Relaxed point defects in SiGe3Zn8O16 (P-4)

Each is one defect in a periodic cell, named by the atoms that it adds and removes. Nearby atoms may have rearranged, and its site needn't be the most stable one. Unless it was free, the lattice is the bulk crystal's, which may come from another functional.

One interstitial H atom (Ge6HO32Si2Zn16, charge +1), loosely relaxed in r2SCAN:
57
Lattice="0 7.0888 -6.6084 7.0888 0 -6.6084 -7.0888 0 -6.6084" pbc="T T T"
O 0.069 5.57 -17.44
Zn -2.56 5.21 -15.653
O -1.583 7.071 -15.63
Ge 0.002 3.553 -14.909
O -3.685 4.901 -14.104
O 3.428 4.933 -14.095
O 0.061 5.078 -13.997
Zn 1.786 5.993 -14.032
O -0.096 2.087 -13.922
Si 3.531 3.548 -13.225
O -2.095 6.968 -12.515
O 5.049 6.964 -12.547
Zn 1.109 1.791 -12.418
Zn -1.076 5.312 -12.42
Zn 5.999 5.26 -12.405
O 2.152 3.442 -12.348
O -2.157 3.673 -12.35
Ge 3.575 7.028 -11.586
Ge -3.564 7.072 -11.525
O -0.113 1.494 -10.892
O 0.109 5.584 -10.892
Zn -1.731 2.599 -10.832
Zn -5.313 4.582 -10.79
Zn 1.773 4.566 -10.795
O 3.636 1.482 -10.596
O -3.665 5.591 -10.57
O 3.458 5.555 -10.62
O -3.209 1.281 -10.402
Ge 0.034 0.01 -9.954
Ge 0.002 7.076 -9.934
H -2.293 0.558 -9.609
O 5.604 3.631 -9.256
O -5.592 3.431 -9.241
O 1.493 3.424 -9.247
O -1.492 3.649 -9.222
Zn -4.613 1.778 -9.031
Zn 2.516 1.776 -9.03
Zn -2.506 5.312 -9.024
O -1.485 6.977 -8.972
O 1.464 0.115 -8.938
Ge 0.012 3.54 -8.296
Zn 5.322 1.091 -7.453
O -3.446 2.172 -7.508
O 3.673 2.162 -7.5
Zn 1.778 6.01 -7.434
Zn -1.784 1.182 -7.276
O -0.079 2.052 -7.33
O 0.126 4.99 -7.29
Si 3.55 3.531 -6.61
O -5.051 0.079 -5.881
O 2.094 0.129 -5.9
Zn 1.086 1.798 -5.79
O 2.232 3.371 -5.653
O -2.173 3.624 -5.739
O -0.106 1.484 -4.277
Zn -1.79 2.479 -4.189
O 1.505 0.09 -2.378

One interstitial H atom (Ge12HO64Si4Zn32, charge -1), relaxed in r2SCAN:
113
Lattice="7.0888 7.0888 -6.6084 7.0888 -7.0888 -6.6084 -7.0888 7.0888 -6.6084" pbc="T T T"
O 7.196 5.602 -17.468
Zn 8.89 4.614 -17.418
O 8.592 3.434 -15.889
O 5.584 3.656 -15.883
Zn 4.564 5.313 -15.659
O 5.592 6.979 -15.562
Ge 7.09 3.543 -14.953
O 10.785 2.18 -14.161
O 3.359 4.887 -14.185
Zn 5.28 1.114 -14.064
O 3.621 2.156 -14.116
O 3.669 9.233 -14.088
Zn 12.383 1.086 -14.008
O 6.989 2.043 -14.015
O 7.193 5.035 -14.002
Zn 1.77 5.985 -13.991
Zn 5.298 8.126 -13.993
Si 3.46 3.544 -13.259
Si 3.554 10.617 -13.216
O 5.018 -0.111 -12.564
O 12.068 -0.092 -12.488
O 2.085 0.112 -12.478
O 9.099 0.204 -12.508
O 5.058 6.877 -12.509
O 2.092 7.17 -12.482
Zn 1.067 1.77 -12.387
O 2.086 3.442 -12.366
Zn 1.118 8.861 -12.365
Zn 8.022 1.966 -12.308
O 9.378 3.397 -12.325
O 4.773 3.697 -12.346
Zn 6.123 5.124 -12.324
O 2.189 10.506 -12.314
H 7.055 3.51 -11.652
Ge 3.587 0.045 -11.531
Ge 10.569 0.036 -11.538
Ge 3.591 7.041 -11.531
O -0.117 1.489 -10.854
Zn 5.479 2.627 -10.862
O 0.106 5.585 -10.859
O -0.111 8.571 -10.861
Zn 8.87 -2.529 -10.786
O 7.161 -1.584 -10.821
O 6.954 1.341 -10.792
Zn -1.8 2.496 -10.771
Zn 8.743 4.484 -10.831
Zn 1.782 4.569 -10.785
O 7.227 5.712 -10.817
Zn -1.798 9.566 -10.804
O 3.463 -1.466 -10.606
O 10.496 -1.474 -10.61
O 3.755 1.53 -10.59
O 3.674 8.55 -10.604
O 10.738 1.482 -10.534
O 3.424 5.586 -10.541
Ge 0.007 0.001 -9.891
Ge -0.005 7.078 -9.902
Ge 7.077 -0.105 -9.832
O 8.569 -3.66 -9.23
O 5.586 -3.463 -9.221
O 1.488 3.411 -9.238
O 8.579 3.427 -9.166
O 5.589 3.649 -9.163
O -1.485 3.655 -9.231
Zn 2.562 1.785 -9.07
Zn -2.539 5.293 -9.054
Zn 4.574 -1.811 -9.046
O 1.522 0.113 -8.967
Zn 9.56 1.754 -9.002
Zn 4.589 5.31 -9.005
O -1.515 6.968 -8.97
O 1.498 7.184 -8.964
Zn 2.51 8.86 -9.048
O 5.596 -0.175 -8.857
O 8.591 0.054 -8.917
O 5.577 7.003 -8.93
Ge 7.08 -3.56 -8.281
Ge 0.004 3.533 -8.28
Ge 7.084 3.54 -8.229
O 3.459 -2.177 -7.498
O 3.662 2.177 -7.492
O -3.663 4.898 -7.496
O 3.403 4.93 -7.477
Zn 1.808 -1.119 -7.445
Zn 5.29 1.083 -7.395
Zn -5.292 5.994 -7.392
Zn 1.776 6.049 -7.385
O 6.986 -5.042 -7.316
O 7.174 -2.078 -7.316
O -0.118 2.057 -7.302
O 6.982 2.057 -7.257
O 0.118 5.01 -7.301
O 7.194 5.021 -7.253
Si 3.608 -3.561 -6.633
Si 3.532 3.548 -6.605
O 5.01 -0.122 -5.867
O 2.076 0.097 -5.939
Zn 6.005 -1.794 -5.779
Zn 1.089 1.767 -5.789
Zn -1.089 5.308 -5.79
Zn 5.964 5.313 -5.755
O 4.984 -3.464 -5.744
O 2.165 3.409 -5.712
O -2.165 3.661 -5.72
O 4.9 3.664 -5.708
Ge 3.515 -0.048 -4.915
O -0.085 1.548 -4.225
Zn -1.784 2.512 -4.184
O 3.363 -1.534 -3.972
O 3.634 1.46 -3.99
Ge 0.002 0.069 -3.24
Zn 2.499 1.784 -2.44
O 1.483 0.142 -2.265

One interstitial H atom (Ge12HO64Si4Zn32, atomic moments summing to 0.6 μB), relaxed in r2SCAN:
113
Lattice="7.0888 7.0888 -6.6084 7.0888 -7.0888 -6.6084 -7.0888 7.0888 -6.6084" pbc="T T T"
O 7.192 5.59 -17.473
Zn 8.872 4.584 -17.402
O 8.582 3.437 -15.846
O 5.597 3.654 -15.844
Zn 4.577 5.31 -15.644
O 5.596 6.981 -15.563
Ge 7.09 3.545 -14.902
O 3.654 2.174 -14.105
O 10.764 2.175 -14.119
O 3.409 4.914 -14.124
O 3.661 9.258 -14.108
Zn 5.294 1.097 -14.042
Zn 12.393 1.092 -14.034
Zn 1.782 5.997 -14.03
Zn 5.3 8.177 -14.035
O 6.984 2.07 -13.922
O 7.196 5.02 -13.921
Si 3.515 3.549 -13.226
Si 3.542 10.632 -13.22
O 5.012 -0.106 -12.526
O 12.108 -0.102 -12.514
O 2.067 0.103 -12.51
O 9.155 0.118 -12.515
O 5.022 6.974 -12.516
O 2.07 7.193 -12.512
Zn 1.085 1.785 -12.395
Zn 8.171 1.806 -12.376
Zn 6.005 5.288 -12.381
Zn 1.094 8.879 -12.395
O 2.143 3.436 -12.337
O 9.308 3.414 -12.313
O 4.865 3.681 -12.315
O 2.172 10.517 -12.327
H 7.066 3.512 -11.707
Ge 3.545 0.003 -11.537
Ge 10.63 0.003 -11.539
Ge 3.547 7.089 -11.537
O 7.184 -1.524 -10.86
O 6.962 1.441 -10.867
O -0.104 1.492 -10.863
O 0.104 5.597 -10.862
O 7.214 5.639 -10.869
O -0.102 8.589 -10.867
Zn 8.873 -2.514 -10.793
Zn -1.779 2.507 -10.789
Zn 5.316 2.512 -10.8
Zn 1.78 4.582 -10.789
Zn 8.87 4.584 -10.795
Zn -1.78 9.599 -10.794
O 3.438 -1.489 -10.591
O 10.523 -1.489 -10.594
O 3.66 1.491 -10.588
O 10.749 1.485 -10.581
O 3.43 5.605 -10.581
O 3.655 8.581 -10.593
Ge 0.002 -0.003 -9.909
Ge 7.085 -0.036 -9.895
Ge 0 7.094 -9.911
O 8.579 -3.653 -9.236
O 5.596 -3.44 -9.235
O 1.491 3.432 -9.237
O 8.573 3.425 -9.247
O -1.488 3.655 -9.237
O 5.603 3.661 -9.242
Zn 4.579 -1.788 -9.036
O 1.5 0.102 -8.958
O 8.586 0.095 -8.955
Zn 2.511 1.779 -9.034
Zn 9.595 1.775 -9.033
Zn -2.506 5.309 -9.033
Zn 4.581 5.313 -9.032
O -1.498 6.989 -8.96
O 5.59 6.993 -8.958
O 1.493 7.198 -8.955
Zn 2.511 8.869 -9.035
O 5.591 -0.119 -8.94
Ge 7.088 -3.544 -8.29
Ge 0.002 3.544 -8.289
Ge 7.089 3.546 -8.289
O 3.436 -2.173 -7.497
O 3.667 2.179 -7.503
O -3.668 4.911 -7.507
O 3.427 4.921 -7.498
Zn 1.797 -1.096 -7.429
Zn 5.3 1.093 -7.425
Zn -5.299 5.999 -7.426
Zn 1.787 6.003 -7.425
O 6.99 -5.023 -7.317
O 7.186 -2.066 -7.317
O -0.104 2.069 -7.311
O 6.987 2.07 -7.312
O 0.106 5.02 -7.312
O 7.193 5.021 -7.312
Si 3.571 -3.547 -6.615
Si 3.546 3.548 -6.61
O 5.026 -0.1 -5.901
O 2.079 0.106 -5.912
Zn 6.002 -1.785 -5.786
Zn 1.095 1.787 -5.793
Zn -1.094 5.302 -5.794
Zn 5.997 5.302 -5.787
O 4.943 -3.435 -5.727
O 2.176 3.426 -5.721
O -2.175 3.664 -5.724
O 4.918 3.664 -5.719
Ge 3.549 0.001 -4.926
O -0.098 1.518 -4.256
Zn -1.783 2.514 -4.187
O 3.436 -1.488 -3.979
O 3.655 1.493 -3.981
Ge 0.002 0.03 -3.291
Zn 2.509 1.786 -2.428
O 1.497 0.116 -2.337
